Relaxed structures: bilayer CrO2F2

The layers stand free in vacuum.

One layer alone (4 Cr, 8 F and 8 O atoms), relaxed in r2SCAN+rVV10:
20
Lattice="4.8422 0 0 0 8.7906 0 0 0 25.92" pbc="T T F"
O 4.267 2.902 13.559
O 2.996 7.298 13.559
O 1.539 4.083 14.049
O 0.882 8.479 14.049
Cr 0.251 3.532 14.708
Cr 2.17 7.927 14.708
F 3.127 0.647 14.977
F 4.137 5.043 14.977
F 0.838 2.103 15.566
F 1.583 6.498 15.566
F 3.259 2.887 16.12
F 4.004 7.283 16.12
F 0.705 4.343 16.707
F 1.716 8.738 16.707
Cr 2.673 1.458 16.977
Cr 4.59 5.853 16.977
O 3.962 0.904 17.634
O 3.302 5.299 17.634
O 1.848 2.086 18.129
O 0.573 6.481 18.129
